Relaxed crystal structures

GdAlF6 (Fm-3m), relaxed in r2SCAN:
{"group": "Fm-3m", "cell": {"a": 8.043}, "sites": [["Gd", "4a", 0, 0, 0], ["Al", "4b", 0.5, 0.5, 0.5], ["F", "24e", 0.2756, 0, 0]]}

KGdPdO3 (C2/m), relaxed in HSE06:
{"group": "C2/m", "cell": {"a": 13, "b": 3.907, "c": 7.404, "beta": 104.53}, "sites": [["K", "4i", 0.1439, 0, 0.0638], ["Gd", "4i", 0.1501, 0, 0.5765], ["Pd", "4i", 0.4925, 0, 0.7195], ["O", "4i", 0.0067, 0, 0.3109], ["O", "4i", 0.3298, 0, 0.6296], ["O", "4i", 0.3482, 0, 0.2301]]}

LiGdTe2 (R-3m), relaxed in r2SCAN:
{"group": "R-3m", "cell": {"a": 4.384, "c": 21.265}, "sites": [["Li", "3a", 0, 0, 0], ["Gd", "3b", 0, 0, 0.5], ["Te", "6c", 0, 0, 0.2517]]}

LiGdTe2 (P3m1), relaxed in r2SCAN:
{"group": "P3m1", "cell": {"a": 4.453, "c": 7.514}, "sites": [["Gd", "1a", 0, 0, 0], ["Te", "1b", "1/3", "2/3", 0.2213], ["Te", "1c", "2/3", "1/3", 0.7494], ["Li", "1b", "1/3", "2/3", 0.5865]]}
